Relaxed point defects in TaGaIrLi (F-43m)

Each is one defect in a periodic cell, named by the atoms that it adds and removes. Nearby atoms may have rearranged, and its site needn't be the most stable one. Unless it was free, the lattice is the bulk crystal's, which may come from another functional.

One interstitial Ga atom (Ga14Ir13Li13Ta13, charge +2, atomic moments summing to 0.9 μB), loosely relaxed in r2SCAN+rVV10:
53
Lattice="9.1507 -3.0502 0 0 -9.1507 -3.0502 -3.0502 0 -9.1507" pbc="T T T"
Ta 6.012 -12.134 -12.143
Li 4.524 -10.614 -10.673
Li 1.543 -7.655 -10.679
Ir -1.553 -7.608 -10.664
Ir 4.54 -7.621 -10.675
Ga 3.016 -9.15 -9.16
Ta 6.061 -9.166 -9.153
Ta -0.016 -9.145 -9.173
Ga 0.013 -6.119 -9.208
Ta 3.016 -6.087 -9.18
Ga 6.066 -6.118 -9.168
Ga 3.031 -3.033 -9.177
Ta -0.021 -3.02 -9.123
Li -1.491 -7.59 -7.686
Li 4.511 -7.636 -7.67
Ir -1.478 -4.632 -7.695
Li 1.494 -4.613 -7.683
Ir 4.547 -4.61 -7.652
Li -1.553 -1.453 -7.671
Ir 1.504 -1.503 -7.652
Ir 4.493 -10.651 -7.592
Ir 1.499 -7.614 -7.647
Ta 6.226 -6.235 -6.261
Ta 3.022 -3.049 -6.198
Ga 6.09 -9.177 -6.136
Ga -0.036 -9.127 -6.131
Ta 3.002 -9.075 -6.095
Ta 0.009 -6.09 -6.104
Ga 3.005 -6.117 -6.124
Ga 0.014 -3.052 -6.126
Ga 6.075 -3.041 -6.116
Li 4.99 -5.069 -5.068
Li 4.602 -10.658 -4.604
Ir 7.61 -10.626 -4.583
Li 7.632 -7.66 -4.573
Li 1.439 -7.645 -4.555
Ir 4.587 -7.64 -4.62
Ir 7.629 -4.595 -4.629
Li 1.491 -1.511 -4.64
Ir 1.494 -4.517 -4.524
Ga 3.934 -3.912 -3.933
Ga 3.041 -9.121 -3.055
Ta 6.085 -9.133 -3.071
Ta 3.041 -6.177 -3.062
Ga 6.093 -6.107 -3.062
Ta 6.184 -3.032 -3.072
Ga -0.015 -6.084 -3.036
Ta -0.094 -3.026 -3.038
Ga 2.651 -2.704 -2.729
Li 1.501 -4.637 -1.516
Li 7.623 -4.558 -1.481
Ir 4.528 -4.506 -1.526
Ir 1.357 -1.366 -1.397

One interstitial Ga atom (Ga14Ir13Li13Ta13, charge -2, atomic moments summing to 0.7 μB), loosely relaxed in r2SCAN+rVV10:
53
Lattice="9.1507 -3.0502 0 0 -9.1507 -3.0502 -3.0502 0 -9.1507" pbc="T T T"
Ta 5.999 -12.087 -12.095
Ir -1.532 -7.579 -10.663
Li 1.567 -7.615 -10.691
Ir 4.51 -7.637 -10.678
Li 4.477 -10.607 -10.628
Ta 6.062 -9.156 -9.159
Ta -0.011 -9.129 -9.208
Ga 3.01 -9.147 -9.16
Ga 0.036 -6.114 -9.205
Ga 6.077 -6.138 -9.171
Ta -0.031 -3.02 -9.156
Ta 3.034 -6.102 -9.133
Ga 3.038 -3.04 -9.149
Li -1.459 -7.567 -7.718
Ir -1.491 -4.634 -7.699
Li 1.498 -4.591 -7.667
Li -1.555 -1.464 -7.679
Ir 4.508 -10.586 -7.648
Li 4.516 -7.675 -7.647
Ir 1.492 -7.636 -7.642
Ir 4.565 -4.619 -7.615
Ir 1.512 -1.519 -7.642
Ga 6.088 -9.211 -6.15
Ta 6.211 -6.227 -6.248
Ga 0.007 -3.074 -6.164
Ga -0.006 -9.151 -6.12
Ta 2.978 -9.111 -6.075
Ta -0.006 -6.097 -6.106
Ga 2.996 -6.135 -6.121
Ta 3.064 -3.114 -6.108
Ga 6.079 -3.008 -6.104
Li 4.912 -4.998 -5.056
Li 1.434 -1.496 -4.754
Li 4.576 -10.823 -4.745
Ir 7.641 -4.601 -4.702
Ir 7.62 -10.61 -4.564
Li 7.617 -7.68 -4.588
Ir 4.619 -7.638 -4.64
Ir 1.436 -4.586 -4.632
Li 1.451 -7.634 -4.531
Ga 4.035 -3.801 -3.698
Ta 6.072 -9.161 -3.079
Ga 3.076 -9.114 -3.061
Ta 3.119 -6.124 -3.117
Ga 6.092 -6.077 -3.062
Ta 6.312 -3.08 -3.114
Ga -0.006 -6.057 -3.041
Ta -0.159 -3.018 -3.046
Ga 2.367 -2.652 -2.893
Li 1.538 -4.644 -1.557
Ir 4.61 -4.581 -1.404
Li 7.649 -4.555 -1.376
Ir 1.326 -1.299 -1.277

Li in place of one Ta atom (Ga13Ir13Li14Ta12, charge +2), loosely relaxed in r2SCAN+rVV10:
52
Lattice="9.1507 -3.0502 0 0 -9.1507 -3.0502 -3.0502 0 -9.1507" pbc="T T T"
Li 4.699 -10.802 -10.81
Ir -1.532 -7.615 -10.667
Li 1.518 -7.619 -10.677
Ir 4.567 -7.611 -10.669
Ta -0.024 -9.165 -9.16
Ga 3.052 -9.157 -9.154
Ga -0.016 -6.104 -9.16
Ta 3.035 -6.086 -9.165
Ta 6.072 -9.178 -9.15
Ga 6.102 -6.152 -9.131
Ga 2.99 -3.056 -9.147
Li 6.069 -3.054 -9.139
Ta -0.042 -3.046 -9.134
Li -1.675 -1.373 -7.768
Ir 4.561 -10.671 -7.601
Li -1.529 -7.628 -7.613
Ir 1.516 -7.611 -7.631
Li 4.565 -7.635 -7.624
Ir -1.513 -4.609 -7.609
Li 1.494 -4.579 -7.625
Ir 4.555 -4.593 -7.628
Ir 1.5 -1.516 -7.62
Ga -0.027 -9.145 -6.144
Ta 3.036 -9.12 -6.088
Ga 6.09 -9.149 -6.096
Ta 0.019 -6.114 -6.078
Ga 3.026 -6.11 -6.09
Ta 6.126 -6.096 -6.119
Ga -0.014 -3.044 -6.106
Ta 3.039 -3.024 -6.122
Ga 6.1 -3.041 -6.091
Li 4.574 -10.684 -4.568
Ir 7.605 -10.673 -4.571
Ir 4.584 -7.613 -4.593
Li 7.623 -7.625 -4.583
Ir 1.532 -4.551 -4.586
Li 4.567 -4.582 -4.602
Ir 7.613 -4.58 -4.581
Li 1.523 -1.514 -4.593
Li 1.365 -7.775 -4.428
Ga 3.09 -9.131 -3.053
Ga -0.005 -6.059 -3.055
Ta 3.037 -6.102 -3.083
Ga 3.045 -3.056 -3.055
Ta 6.115 -9.149 -3.021
Ga 6.095 -6.095 -3.041
Ta 6.097 -3.078 -3.039
Ta -0.016 -3.035 -3.049
Li 1.51 -4.598 -1.533
Ir 4.535 -4.576 -1.518
Ir 1.514 -1.508 -1.526
Li 7.743 -4.473 -1.406

Li in place of one Ta atom (Ga13Ir13Li14Ta12, charge -2, atomic moments summing to 1.4 μB), loosely relaxed in r2SCAN+rVV10:
52
Lattice="9.1507 -3.0502 0 0 -9.1507 -3.0502 -3.0502 0 -9.1507" pbc="T T T"
Li 6.076 -12.159 -12.175
Li 4.725 -10.816 -10.827
Li 1.524 -7.638 -10.69
Ir 4.581 -7.617 -10.675
Ir -1.46 -7.567 -10.603
Ta -0.007 -9.16 -9.161
Ga 3.066 -9.163 -9.166
Ta 6.095 -9.171 -9.152
Ta 3.047 -6.089 -9.167
Ga 0.019 -6.084 -9.134
Ga 6.101 -6.107 -9.137
Ga 3.061 -3.059 -9.145
Ta -0.014 -3.036 -9.135
Li -1.685 -1.353 -7.803
Ir 4.573 -10.677 -7.614
Li -1.518 -7.638 -7.617
Ir 1.531 -7.63 -7.629
Li 4.571 -7.624 -7.635
Ir -1.519 -4.575 -7.618
Li 1.522 -4.577 -7.621
Ir 4.524 -4.632 -7.581
Ir 1.533 -1.521 -7.631
Ga 0.005 -9.164 -6.094
Ta 3.042 -9.14 -6.089
Ga 6.083 -9.132 -6.111
Ta 0.009 -6.114 -6.083
Ga 3.017 -6.128 -6.07
Ta 6.115 -6.087 -6.11
Ga 6.102 -3.056 -6.121
Ga -0.011 -3.037 -6.119
Ta 3.054 -3.038 -6.113
Li 4.583 -10.684 -4.578
Ir 7.57 -10.626 -4.64
Ir 4.582 -7.61 -4.575
Li 7.63 -7.627 -4.587
Ir 1.524 -4.551 -4.576
Li 4.575 -4.59 -4.587
Ir 7.624 -4.578 -4.577
Li 1.527 -1.533 -4.587
Li 1.364 -7.792 -4.401
Ga 3.049 -9.151 -3.059
Ga 0.008 -6.124 -3.054
Ta 3.033 -6.109 -3.056
Ga 3.062 -3.072 -3.066
Ta 6.124 -9.161 -3.046
Ga 6.108 -6.096 -3.038
Ta 6.109 -3.068 -3.042
Ta -0.017 -3.04 -3.05
Ir 1.576 -1.566 -1.568
Li 1.514 -4.585 -1.525
Ir 4.57 -4.568 -1.522
Li 7.785 -4.427 -1.362

Li in place of one Ta atom (Ga13Ir13Li14Ta12, charge +1, atomic moments summing to 0.7 μB), loosely relaxed in r2SCAN+rVV10:
52
Lattice="9.1507 -3.0502 0 0 -9.1507 -3.0502 -3.0502 0 -9.1507" pbc="T T T"
Li 6.086 -12.178 -12.184
Li 4.708 -10.801 -10.825
Li 1.514 -7.629 -10.683
Ir 4.569 -7.613 -10.671
Ir -1.51 -7.597 -10.637
Ta -0.021 -9.16 -9.155
Ga 3.052 -9.157 -9.159
Ga -0.01 -6.098 -9.15
Ta 3.031 -6.09 -9.175
Ta 6.079 -9.181 -9.145
Ga 6.097 -6.146 -9.132
Ga 3.003 -3.06 -9.143
Ta -0.038 -3.037 -9.133
Li -1.674 -1.367 -7.776
Ir 4.561 -10.674 -7.6
Li -1.531 -7.634 -7.612
Ir 1.518 -7.614 -7.623
Li 4.563 -7.632 -7.628
Ir -1.516 -4.592 -7.607
Li 1.495 -4.578 -7.624
Ir 4.549 -4.597 -7.625
Ir 1.511 -1.516 -7.624
Ga -0.017 -9.158 -6.131
Ta 3.037 -9.127 -6.088
Ga 6.085 -9.144 -6.097
Ta 0.009 -6.115 -6.078
Ga 3.019 -6.111 -6.087
Ta 6.121 -6.087 -6.119
Ga -0.016 -3.039 -6.111
Ta 3.039 -3.025 -6.123
Ga 6.094 -3.05 -6.098
Li 4.575 -10.686 -4.573
Ir 7.596 -10.666 -4.595
Ir 4.578 -7.605 -4.592
Li 7.619 -7.623 -4.588
Li 4.56 -4.587 -4.597
Ir 7.614 -4.581 -4.576
Ir 1.531 -4.549 -4.584
Li 1.52 -1.522 -4.592
Li 1.371 -7.767 -4.417
Ga 3.074 -9.142 -3.062
Ga -0.003 -6.079 -3.056
Ta 3.03 -6.109 -3.07
Ga 3.044 -3.062 -3.057
Ta -0.03 -3.046 -3.055
Ta 6.114 -9.154 -3.036
Ga 6.093 -6.097 -3.041
Ta 6.091 -3.081 -3.04
Li 1.507 -4.597 -1.53
Ir 4.542 -4.57 -1.519
Ir 1.525 -1.522 -1.541
Li 7.752 -4.459 -1.388

Li in place of one Ta atom (Ga13Ir13Li14Ta12, charge -1, atomic moments summing to 0.7 μB), loosely relaxed in r2SCAN+rVV10:
52
Lattice="9.1507 -3.0502 0 0 -9.1507 -3.0502 -3.0502 0 -9.1507" pbc="T T T"
Li 6.063 -12.13 -12.148
Li 4.712 -10.803 -10.816
Li 1.525 -7.643 -10.69
Ir 4.579 -7.623 -10.67
Ir -1.463 -7.577 -10.608
Ta -0.004 -9.162 -9.154
Ga 3.064 -9.161 -9.164
Ta 3.045 -6.091 -9.174
Ta 6.106 -9.188 -9.15
Ga 0.015 -6.09 -9.138
Ga 6.11 -6.133 -9.148
Ga 3.048 -3.055 -9.145
Ta -0.019 -3.033 -9.129
Li -1.687 -1.355 -7.801
Ir 4.567 -10.681 -7.607
Li -1.513 -7.645 -7.61
Ir 1.529 -7.624 -7.625
Li 4.582 -7.621 -7.644
Ir -1.514 -4.575 -7.609
Li 1.518 -4.581 -7.629
Ir 4.53 -4.624 -7.595
Ir 1.527 -1.518 -7.628
Ga 0.011 -9.169 -6.113
Ta 3.049 -9.123 -6.096
Ga 6.089 -9.135 -6.11
Ta 0.021 -6.117 -6.085
Ga 3.021 -6.124 -6.075
Ta 6.121 -6.083 -6.115
Ga 6.102 -3.06 -6.121
Ga -0.009 -3.037 -6.113
Ta 3.047 -3.043 -6.122
Li 4.588 -10.686 -4.583
Ir 7.583 -10.641 -4.637
Ir 4.587 -7.605 -4.581
Li 7.631 -7.623 -4.591
Li 4.571 -4.594 -4.589
Ir 7.624 -4.581 -4.569
Ir 1.53 -4.548 -4.574
Li 1.529 -1.534 -4.588
Li 1.364 -7.774 -4.393
Ga 3.065 -9.157 -3.074
Ta 6.127 -9.164 -3.053
Ga 0.004 -6.119 -3.054
Ta 3.037 -6.111 -3.056
Ga 3.055 -3.066 -3.06
Ga 6.106 -6.098 -3.036
Ta 6.103 -3.074 -3.047
Ta -0.023 -3.045 -3.045
Ir 1.555 -1.536 -1.552
Li 1.518 -4.595 -1.527
Ir 4.562 -4.563 -1.521
Li 7.777 -4.428 -1.362

Li in place of one Ir atom (Ga13Ir12Li14Ta13, charge -2, atomic moments summing to 1.5 μB), loosely relaxed in r2SCAN+rVV10:
52
Lattice="9.1507 -3.0502 0 0 -9.1507 -3.0502 -3.0502 0 -9.1507" pbc="T T T"
Ta -3.015 -9.104 -12.148
Li -1.446 -7.55 -10.774
Li 4.532 -10.685 -10.672
Li 1.574 -7.636 -10.694
Ir 4.57 -7.626 -10.671
Ga 3.044 -9.158 -9.15
Ta 6.139 -9.199 -9.213
Ta -0.043 -9.109 -9.21
Ga -0.064 -6.185 -9.228
Ta 3.061 -6.097 -9.142
Ga 6.098 -6.109 -9.148
Ga 3.061 -3.052 -9.137
Ta -0.001 -3.049 -9.149
Ir 4.556 -10.69 -7.622
Li 4.599 -7.671 -7.647
Li -1.514 -7.633 -7.575
Ir 1.533 -7.61 -7.631
Ir -1.511 -4.578 -7.622
Li 1.501 -4.605 -7.648
Ir 4.569 -4.574 -7.604
Li -1.536 -1.582 -7.64
Ir 1.506 -1.511 -7.634
Ga 6.187 -2.979 -6.177
Ga 0.008 -9.163 -6.114
Ta 3.051 -9.165 -6.096
Ga 6.105 -9.165 -6.121
Ta 0.004 -6.1 -6.101
Ga 3.063 -6.108 -6.102
Ta 6.099 -6.111 -6.095
Ta 3.043 -3.055 -6.105
Ga -0.01 -3.041 -6.104
Li 4.564 -10.673 -4.553
Ir 7.625 -10.675 -4.569
Ir 4.6 -7.655 -4.588
Li 7.641 -7.664 -4.572
Li 1.536 -7.625 -4.617
Li 4.589 -4.565 -4.598
Ir 7.6 -4.591 -4.551
Ir 1.505 -4.545 -4.596
Li 1.488 -1.507 -4.599
Ta 6.108 -9.158 -3.054
Ta 3.111 -6.057 -3.077
Ta -0.008 -3.054 -3.057
Ga 3.053 -3.053 -3.057
Ga 2.975 -9.075 -2.987
Ga 0.08 -6.171 -2.978
Ga 6.103 -6.109 -3.047
Ta 6.099 -3.05 -3.05
Ir 4.588 -4.554 -1.502
Li 7.651 -4.577 -1.519
Li 1.529 -4.538 -1.546
Ir 1.522 -1.532 -1.531

Li in place of one Ir atom (Ga13Ir12Li14Ta13, charge -1, atomic moments summing to 0.7 μB), relaxed in r2SCAN+rVV10:
52
Lattice="9.1507 -3.0502 0 0 -9.1507 -3.0502 -3.0502 0 -9.1507" pbc="T T T"
Ta -3.022 -9.112 -12.167
Li 4.53 -10.68 -10.678
Li -1.521 -7.627 -10.686
Li 1.582 -7.646 -10.679
Ir 4.581 -7.623 -10.677
Ga 3.051 -9.158 -9.153
Ta 6.134 -9.182 -9.205
Ta -0.041 -9.127 -9.2
Ga -0.059 -6.172 -9.22
Ta 3.059 -6.095 -9.151
Ga 6.104 -6.103 -9.154
Ga 3.055 -3.057 -9.155
Ta 0.003 -3.049 -9.156
Ir 4.569 -10.679 -7.625
Li -1.518 -7.625 -7.584
Ir 1.541 -7.608 -7.635
Li 4.59 -7.649 -7.643
Ir -1.513 -4.568 -7.624
Li 1.504 -4.6 -7.648
Ir 4.579 -4.567 -7.618
Li -1.529 -1.583 -7.64
Ir 1.518 -1.518 -7.64
Ga 6.167 -2.99 -6.169
Ga 0.016 -9.157 -6.115
Ta 3.054 -9.155 -6.096
Ga 6.101 -9.149 -6.117
Ta 0.005 -6.095 -6.104
Ga 3.062 -6.098 -6.103
Ta 6.104 -6.106 -6.097
Ga 0.006 -3.051 -6.11
Ta 3.047 -3.053 -6.107
Li 4.567 -10.666 -4.558
Ir 7.622 -10.671 -4.58
Li 7.647 -7.653 -4.572
Li 1.538 -7.62 -4.628
Ir 4.585 -7.633 -4.576
Ir 1.517 -4.557 -4.587
Li 4.581 -4.572 -4.591
Ir 7.625 -4.579 -4.569
Li 1.514 -1.513 -4.591
Ta 6.109 -9.15 -3.057
Ga 6.11 -6.107 -3.054
Ta -0.001 -3.05 -3.058
Ga 3.053 -3.055 -3.064
Ta 6.103 -3.046 -3.055
Ga 2.986 -9.087 -2.996
Ga 0.075 -6.162 -2.998
Ta 3.044 -6.13 -3.001
Ir 4.582 -4.568 -1.527
Li 7.654 -4.569 -1.534
Li 1.524 -4.526 -1.536
Ir 1.53 -1.53 -1.535

Ta in place of one Li atom (Ga13Ir13Li12Ta14, charge +2, atomic moments summing to 1.5 μB), loosely relaxed in r2SCAN+rVV10:
52
Lattice="9.1507 -3.0502 0 0 -9.1507 -3.0502 -3.0502 0 -9.1507" pbc="T T T"
Li 4.59 -10.659 -10.694
Ir -1.543 -7.63 -10.683
Li 1.507 -7.638 -10.694
Ir 4.579 -7.645 -10.701
Ta -0.002 -9.151 -9.157
Ga 3.041 -9.155 -9.164
Ta 6.088 -9.149 -9.152
Ga -0.055 -6.147 -9.195
Ta 3.09 -6.143 -9.193
Ga 6.086 -6.109 -9.158
Ta -0.079 -3.019 -9.199
Ga 3.075 -3.027 -9.197
Ta 6.088 -3.056 -9.15
Ir 4.577 -10.65 -7.608
Li -1.572 -7.664 -7.647
Li 4.581 -7.658 -7.627
Ir 1.503 -7.618 -7.635
Ir -1.543 -4.579 -7.624
Ta 1.512 -4.556 -7.616
Ir 4.567 -4.582 -7.624
Li -1.56 -1.515 -7.621
Ir 1.502 -1.534 -7.623
Ga -0.021 -9.154 -6.116
Ga 6.081 -9.154 -6.098
Ta 3.027 -9.149 -6.107
Ta -0.078 -6.159 -6.064
Ga 3.085 -6.16 -6.07
Ta 6.085 -6.11 -6.101
Ga 6.093 -3.058 -6.107
Ga -0.072 -3.014 -6.052
Ta 3.105 -3.01 -6.058
Li 4.546 -10.671 -4.596
Ir 7.587 -10.69 -4.56
Li 1.514 -7.654 -4.564
Ir 4.561 -7.628 -4.565
Ir 1.512 -4.577 -4.589
Li 4.582 -4.604 -4.564
Ir 7.602 -4.569 -4.577
Li 1.52 -1.52 -4.576
Li 7.589 -7.639 -4.548
Ga 3.033 -9.161 -3.053
Ga -0.006 -6.112 -3.066
Ta 3.031 -6.099 -3.054
Ga 6.091 -6.107 -3.051
Ta -0.004 -3.053 -3.06
Ga 3.035 -3.059 -3.057
Ta 6.071 -3.063 -3.053
Ta 6.067 -9.151 -3.043
Li 1.482 -4.598 -1.559
Li 7.64 -4.578 -1.559
Ir 1.49 -1.5 -1.555
Ir 4.555 -4.58 -1.523

Ta in place of one Li atom (Ga13Ir13Li12Ta14, charge +1, atomic moments summing to 0.8 μB), loosely relaxed in r2SCAN+rVV10:
52
Lattice="9.1507 -3.0502 0 0 -9.1507 -3.0502 -3.0502 0 -9.1507" pbc="T T T"
Li 4.593 -10.659 -10.696
Ir -1.539 -7.626 -10.683
Li 1.513 -7.64 -10.695
Ir 4.585 -7.644 -10.698
Ga 3.048 -9.159 -9.165
Ta -0.002 -9.149 -9.154
Ta 6.087 -9.149 -9.155
Ga -0.052 -6.143 -9.189
Ta 3.095 -6.136 -9.175
Ga 6.091 -6.104 -9.159
Ta -0.085 -3.026 -9.167
Ga 3.066 -3.034 -9.176
Li -1.577 -7.664 -7.652
Ir 4.575 -10.654 -7.614
Li 4.583 -7.659 -7.625
Ir 1.517 -7.634 -7.647
Ir -1.562 -4.579 -7.625
Ta 1.511 -4.576 -7.611
Ir 4.595 -4.583 -7.621
Li -1.568 -1.509 -7.615
Ir 1.502 -1.517 -7.619
Ga 6.083 -9.162 -6.097
Ga -0.026 -9.141 -6.12
Ta 3.028 -9.146 -6.102
Ga 3.087 -6.153 -6.077
Ta -0.086 -6.148 -6.09
Ta 6.081 -6.118 -6.094
Ga 6.093 -3.056 -6.106
Ga -0.07 -3.017 -6.061
Ta 3.104 -3.021 -6.082
Li 4.542 -10.676 -4.587
Li 1.508 -7.646 -4.572
Ir 4.559 -7.635 -4.563
Li 7.59 -7.642 -4.551
Ir 1.522 -4.573 -4.588
Li 4.585 -4.597 -4.563
Ir 7.605 -4.569 -4.579
Li 1.523 -1.519 -4.578
Ir 7.571 -10.703 -4.55
Ga 3.026 -9.164 -3.054
Ga -0.009 -6.112 -3.078
Ta 3.033 -6.098 -3.058
Ga 6.095 -6.112 -3.051
Ta -0.004 -3.051 -3.061
Ta 6.071 -9.156 -3.046
Ga 3.036 -3.056 -3.048
Ta 6.071 -3.059 -3.045
Li 1.483 -4.596 -1.559
Li 7.636 -4.577 -1.556
Ir 1.478 -1.486 -1.576
Ir 4.563 -4.583 -1.523
Ta 9.131 -3.048 -0.006

Ta in place of one Ir atom (Ga13Ir12Li13Ta14, charge -2, atomic moments summing to 1.4 μB), loosely relaxed in r2SCAN+rVV10:
52
Lattice="9.1507 -3.0502 0 0 -9.1507 -3.0502 -3.0502 0 -9.1507" pbc="T T T"
Li 4.583 -10.684 -10.681
Ta -1.523 -7.633 -10.659
Li 1.498 -7.647 -10.674
Ir 4.518 -7.603 -10.674
Ga -0.026 -6.115 -9.151
Ta 0.039 -9.229 -9.076
Ga 3.029 -9.161 -9.147
Ta 6.021 -9.109 -9.102
Ta 3.031 -6.103 -9.137
Ga 6.083 -6.112 -9.148
Ta -0.009 -3.048 -9.148
Ga 3.058 -3.049 -9.143
Ir 4.528 -10.687 -7.593
Li -1.533 -7.633 -7.622
Ir 1.536 -7.615 -7.581
Li 4.545 -7.626 -7.61
Li 1.509 -4.582 -7.63
Ir 4.54 -4.601 -7.611
Ir -1.535 -4.539 -7.594
Li -1.551 -1.527 -7.623
Ir 1.538 -1.545 -7.631
Ga -0.014 -9.157 -6.095
Ta 3.036 -9.163 -6.094
Ga 6.083 -9.157 -6.116
Ta -0.014 -6.087 -6.094
Ga 3.033 -6.103 -6.08
Ta 6.08 -6.106 -6.09
Ta 3.035 -3.052 -6.099
Ga -0.018 -3.043 -6.098
Ga 6.104 -3.03 -6.115
Li 4.559 -10.682 -4.572
Ir 7.589 -10.661 -4.601
Li 1.511 -7.633 -4.564
Ir 4.579 -7.642 -4.594
Li 7.605 -7.641 -4.569
Li 4.575 -4.565 -4.595
Ir 1.5 -4.542 -4.595
Ir 7.59 -4.601 -4.538
Li 1.526 -1.562 -4.547
Ta 6.083 -9.155 -3.057
Ta 3.088 -6.037 -3.103
Ta -0.029 -3.06 -3.051
Ga 3 -9.152 -3.04
Ga 0.011 -6.125 -3.022
Ga 6.061 -6.111 -3.043
Ga 3.042 -3.077 -3.043
Ta 6.078 -3.053 -3.04
Ir 1.511 -1.567 -1.55
Li 1.508 -4.589 -1.518
Li 7.604 -4.6 -1.536
Ir 4.59 -4.541 -1.497
Ta 9.093 -3.102 -0.05

Ta in place of one Ir atom (Ga13Ir12Li13Ta14, charge -1, atomic moments summing to 0.7 μB), loosely relaxed in r2SCAN+rVV10:
52
Lattice="9.1507 -3.0502 0 0 -9.1507 -3.0502 -3.0502 0 -9.1507" pbc="T T T"
Li 4.59 -10.681 -10.683
Li 1.491 -7.65 -10.67
Ta -1.528 -7.638 -10.665
Ir 4.523 -7.61 -10.675
Ga -0.041 -6.117 -9.154
Ta 0.05 -9.236 -9.058
Ga 3.034 -9.158 -9.148
Ta 6.02 -9.095 -9.087
Ta 3.04 -6.109 -9.138
Ga 6.088 -6.112 -9.149
Ta -0.01 -3.049 -9.15
Ga 3.054 -3.044 -9.142
Ir 4.529 -10.686 -7.594
Li -1.534 -7.632 -7.605
Ir 1.535 -7.617 -7.588
Li 4.541 -7.617 -7.597
Li 1.506 -4.585 -7.638
Ir 4.547 -4.594 -7.623
Ir -1.535 -4.531 -7.589
Li -1.555 -1.535 -7.622
Ir 1.539 -1.537 -7.633
Ga -0.014 -9.157 -6.095
Ta 3.037 -9.166 -6.096
Ga 6.084 -9.156 -6.111
Ta -0.012 -6.083 -6.093
Ga 3.031 -6.098 -6.085
Ta 6.076 -6.107 -6.088
Ga -0.019 -3.041 -6.097
Ta 3.027 -3.05 -6.111
Ga 6.113 -3.024 -6.106
Li 4.559 -10.685 -4.57
Ir 7.593 -10.661 -4.596
Li 1.512 -7.632 -4.577
Ir 4.575 -7.64 -4.591
Li 7.606 -7.639 -4.567
Li 4.575 -4.556 -4.604
Ir 1.503 -4.537 -4.6
Ir 7.588 -4.608 -4.53
Li 1.53 -1.572 -4.537
Ta 6.082 -9.154 -3.058
Ta 3.102 -6.031 -3.108
Ta -0.028 -3.063 -3.051
Ga 2.989 -9.15 -3.039
Ga 0.021 -6.122 -3.019
Ga 6.059 -6.117 -3.04
Ga 3.044 -3.079 -3.043
Ta 6.076 -3.052 -3.033
Ir 1.51 -1.568 -1.556
Li 1.51 -4.584 -1.52
Ir 4.585 -4.552 -1.495
Li 7.601 -4.611 -1.546
Ta 9.078 -3.11 -0.07

Ta in place of one Ir atom (Ga13Ir12Li13Ta14, charge -3, atomic moments summing to 0.7 μB), loosely relaxed in r2SCAN+rVV10:
52
Lattice="9.1507 -3.0502 0 0 -9.1507 -3.0502 -3.0502 0 -9.1507" pbc="T T T"
Li 4.588 -10.682 -10.676
Ta -1.552 -7.633 -10.664
Li 1.484 -7.645 -10.675
Ir 4.522 -7.606 -10.678
Ga -0.031 -6.121 -9.158
Ta 0.033 -9.202 -9.104
Ga 3.033 -9.157 -9.149
Ta 6.037 -9.106 -9.103
Ta 3.039 -6.106 -9.137
Ga 6.085 -6.11 -9.147
Ga 3.061 -3.051 -9.146
Ta -0.007 -3.048 -9.143
Ir 4.527 -10.69 -7.593
Li -1.535 -7.637 -7.621
Ir 1.542 -7.612 -7.587
Li 4.555 -7.629 -7.606
Li 1.51 -4.585 -7.632
Ir 4.539 -4.597 -7.607
Ir -1.529 -4.531 -7.587
Li -1.555 -1.523 -7.622
Ir 1.542 -1.543 -7.636
Ga -0.01 -9.162 -6.101
Ta 3.039 -9.165 -6.088
Ga 6.083 -9.154 -6.119
Ta -0.014 -6.087 -6.097
Ga 3.034 -6.101 -6.075
Ta 6.075 -6.102 -6.085
Ta 3.037 -3.053 -6.098
Ga -0.015 -3.031 -6.098
Ga 6.104 -3.041 -6.103
Li 4.56 -10.683 -4.567
Ir 7.581 -10.66 -4.61
Li 1.511 -7.637 -4.569
Ir 4.581 -7.646 -4.592
Li 7.612 -7.638 -4.571
Li 4.561 -4.576 -4.582
Ir 1.493 -4.535 -4.602
Li 1.514 -1.548 -4.556
Ir 7.589 -4.612 -4.53
Ta 6.088 -9.154 -3.057
Ta 3.077 -6.062 -3.078
Ga 3.002 -9.142 -3.034
Ga 0.009 -6.127 -3.032
Ga 6.058 -6.114 -3.04
Ta -0.023 -3.064 -3.05
Ga 3.039 -3.081 -3.043
Ta 6.078 -3.059 -3.044
Ir 1.516 -1.567 -1.552
Li 1.508 -4.593 -1.516
Li 7.617 -4.599 -1.537
Ir 4.586 -4.546 -1.495
Ta 9.096 -3.089 -0.047

Ta in place of one Ga atom (Ga12Ir13Li13Ta14, charge -2), loosely relaxed in r2SCAN+rVV10:
52
Lattice="9.1507 -3.0502 0 0 -9.1507 -3.0502 -3.0502 0 -9.1507" pbc="T T T"
Ir -1.614 -7.705 -10.772
Li 4.589 -10.686 -10.688
Li 1.566 -7.694 -10.744
Ir 4.557 -7.625 -10.69
Ga 3.064 -9.17 -9.152
Ta 6.128 -9.152 -9.164
Ta -0.013 -9.121 -9.167
Ta -0.02 -6.117 -9.159
Ta 3.012 -6.11 -9.154
Ga 3.045 -3.051 -9.166
Ga 6.064 -6.108 -9.146
Ta -0.02 -3.082 -9.142
Ir 4.578 -10.678 -7.631
Li -1.576 -7.679 -7.575
Ir 1.579 -7.684 -7.575
Li 4.566 -7.639 -7.624
Ir 4.53 -4.57 -7.618
Li 1.573 -4.533 -7.57
Li -1.547 -1.532 -7.633
Ir 1.529 -1.522 -7.633
Ir -1.592 -4.514 -7.546
Ga 0.003 -9.167 -6.096
Ta 3.062 -9.169 -6.075
Ga 6.078 -9.147 -6.096
Ta -0.006 -6.091 -6.123
Ga 3.043 -6.113 -6.071
Ta 6.055 -6.075 -6.083
Ga 6.08 -3.067 -6.118
Ga -0.012 -3.025 -6.096
Ta 3.045 -3.037 -6.091
Li 4.569 -10.719 -4.575
Ir 7.607 -10.672 -4.595
Li 1.508 -7.647 -4.569
Ir 4.569 -7.631 -4.55
Li 7.599 -7.617 -4.613
Ir 1.51 -4.553 -4.576
Ir 7.609 -4.557 -4.574
Li 1.522 -1.496 -4.577
Li 4.558 -4.569 -4.546
Ga 3.034 -9.192 -3.074
Ta 6.1 -9.164 -3.062
Ga -0.025 -6.104 -3.083
Ga 6.1 -6.101 -3.066
Ta -0.027 -3.042 -3.069
Ga 3.042 -3.044 -3.072
Ta 6.101 -3.042 -3.062
Ta 3.028 -6.108 -3.022
Li 1.458 -4.523 -1.596
Ir 4.603 -4.522 -1.581
Li 7.587 -4.599 -1.54
Ir 1.507 -1.561 -1.539
Ta 9.109 -3.085 -0.031
